Relaxed structures from a DFT study of P(CH3)2 adsorbed on Al-terminated θ-CuAl2(001)

They can include metastable forms and reference structures, such as a clean host or a free molecule. Learned potentials proposed many of the starting structures, and made any amorphous part.

A slab (Al64C2Cu24H6P), relaxed in rev-vdW-DF2 with the first 48 atoms held:
97
Lattice="12.0884 0 0 0 12.0884 0 0 0 25" pbc="T T F"
Al 3.979 0.957 6
Al 10.023 0.957 6
Al 0.957 2.065 6
Al 7.001 2.065 6
Al 5.088 3.979 6
Al 11.132 3.979 6
Al 2.065 5.088 6
Al 8.11 5.088 6
Al 3.979 7.001 6
Al 10.023 7.001 6
Al 0.957 8.11 6
Al 7.001 8.11 6
Al 5.088 10.023 6
Al 11.132 10.023 6
Al 2.065 11.132 6
Al 8.11 11.132 6
Cu 0 0 7.218
Cu 6.044 0 7.218
Cu 3.022 3.022 7.218
Cu 9.066 3.022 7.218
Cu 0 6.044 7.218
Cu 6.044 6.044 7.218
Cu 3.022 9.066 7.218
Cu 9.066 9.066 7.218
Al 2.065 0.957 8.435
Al 8.11 0.957 8.435
Al 5.088 2.065 8.435
Al 11.132 2.065 8.435
Al 0.957 3.979 8.435
Al 7.001 3.979 8.435
Al 3.979 5.088 8.435
Al 10.023 5.088 8.435
Al 2.065 7.001 8.435
Al 8.11 7.001 8.435
Al 5.088 8.11 8.435
Al 11.132 8.11 8.435
Al 0.957 10.023 8.435
Al 7.001 10.023 8.435
Al 3.979 11.132 8.435
Al 10.023 11.132 8.435
Cu 0 0 9.653
Cu 6.044 0 9.653
Cu 3.022 3.022 9.653
Cu 9.066 3.022 9.653
Cu 0 6.044 9.653
Cu 6.044 6.044 9.653
Cu 3.022 9.066 9.653
Cu 9.066 9.066 9.653
Al 10.028 0.935 10.807
Al 3.987 0.965 10.78
Al 0.952 2.085 10.814
Al 11.137 3.959 10.814
Al 2.06 5.109 10.808
Al 8.101 5.079 10.78
Al 3.957 7.006 10.807
Al 9.996 6.974 10.822
Al 0.943 8.123 10.809
Al 6.982 8.115 10.814
Al 5.107 10.018 10.813
Al 11.146 10.009 10.809
Al 8.131 11.126 10.807
Al 2.092 11.159 10.822
Al 6.973 2.093 10.88
Al 5.116 3.951 10.88
Cu 0.028 0.001 12.119
Cu 6.074 0.01 12.131
Cu 9.054 2.993 12.133
Cu 3.034 3.051 12.133
Cu 6.015 6.035 12.132
Cu 12.061 6.044 12.119
Cu 9.066 9.039 12.119
Cu 3.022 9.094 12.119
Al 8.268 0.797 13.002
Al 3.82 5.247 13.002
Al 2.084 0.95 13.109
Al 11.173 2.079 13.109
Al 0.915 3.965 13.109
Al 10.004 5.094 13.109
Al 8.116 6.983 13.109
Al 11.162 8.139 13.097
Al 5.101 8.152 13.109
Al 0.927 9.993 13.097
Al 6.988 9.98 13.109
Al 3.972 11.149 13.109
Al 1.986 7.08 13.164
Al 10.102 11.053 13.164
Al 4.812 1.786 13.268
Al 7.276 4.257 13.267
P 6.044 3.021 14.95
H 7.762 1.373 15.577
H 4.324 4.668 15.577
C 7.06 2.021 16.123
C 5.027 4.022 16.123
H 6.403 1.387 16.736
H 5.684 4.657 16.735
H 7.639 2.692 16.775
H 4.45 3.351 16.776

A slab (Al64C2Cu24H6P), relaxed in rev-vdW-DF2 with the first 48 atoms held:
97
Lattice="12.0884 0 0 0 12.0884 0 0 0 25" pbc="T T F"
Al 3.979 0.957 6
Al 10.023 0.957 6
Al 0.957 2.065 6
Al 7.001 2.065 6
Al 5.088 3.979 6
Al 11.132 3.979 6
Al 2.065 5.088 6
Al 8.11 5.088 6
Al 3.979 7.001 6
Al 10.023 7.001 6
Al 0.957 8.11 6
Al 7.001 8.11 6
Al 5.088 10.023 6
Al 11.132 10.023 6
Al 2.065 11.132 6
Al 8.11 11.132 6
Cu 0 0 7.218
Cu 6.044 0 7.218
Cu 3.022 3.022 7.218
Cu 9.066 3.022 7.218
Cu 0 6.044 7.218
Cu 6.044 6.044 7.218
Cu 3.022 9.066 7.218
Cu 9.066 9.066 7.218
Al 2.065 0.957 8.435
Al 8.11 0.957 8.435
Al 5.088 2.065 8.435
Al 11.132 2.065 8.435
Al 0.957 3.979 8.435
Al 7.001 3.979 8.435
Al 3.979 5.088 8.435
Al 10.023 5.088 8.435
Al 2.065 7.001 8.435
Al 8.11 7.001 8.435
Al 5.088 8.11 8.435
Al 11.132 8.11 8.435
Al 0.957 10.023 8.435
Al 7.001 10.023 8.435
Al 3.979 11.132 8.435
Al 10.023 11.132 8.435
Cu 0 0 9.653
Cu 6.044 0 9.653
Cu 3.022 3.022 9.653
Cu 9.066 3.022 9.653
Cu 0 6.044 9.653
Cu 6.044 6.044 9.653
Cu 3.022 9.066 9.653
Cu 9.066 9.066 9.653
Al 3.966 0.946 10.821
Al 10.025 0.945 10.81
Al 0.945 2.078 10.811
Al 6.994 2.088 10.818
Al 5.105 3.985 10.831
Al 11.133 3.978 10.825
Al 2.064 5.106 10.819
Al 8.127 5.116 10.763
Al 3.96 7.002 10.822
Al 0.938 8.109 10.798
Al 7 8.114 10.828
Al 5.092 10.009 10.814
Al 11.142 9.991 10.792
Al 2.067 11.127 10.847
Al 8.128 11.151 10.798
Al 10.007 7.034 10.894
Cu 6.043 0.025 12.121
Cu 3.037 3.034 12.127
Cu 9.078 2.998 12.114
Cu 6.036 6.069 12.145
Cu 2.984 9.069 12.142
Cu 9.053 9.072 12.098
Cu 0.019 12.06 12.124
Cu 12.038 6.054 12.154
Al 9.841 5.16 12.986
Al 2.105 0.937 13.106
Al 8.163 0.903 13.09
Al 11.183 2.074 13.099
Al 5.18 2.166 13.08
Al 0.931 3.949 13.105
Al 7.056 4.028 13.137
Al 3.907 5.156 13.093
Al 2.022 6.998 13.135
Al 5.089 8.165 13.108
Al 0.769 9.837 13.06
Al 6.956 10.02 13.066
Al 10.021 11.133 13.083
Al 3.955 11.165 13.112
Al 7.96 7.118 13.316
Al 10.969 7.997 13.419
P 9.347 7.62 15.219
H 8.866 9.984 15.649
H 9.802 5.347 16.011
C 9.069 9.109 16.282
C 9.646 6.32 16.498
H 8.208 8.943 16.946
H 9.964 9.313 16.89
H 10.541 6.571 17.085
H 8.781 6.246 17.173
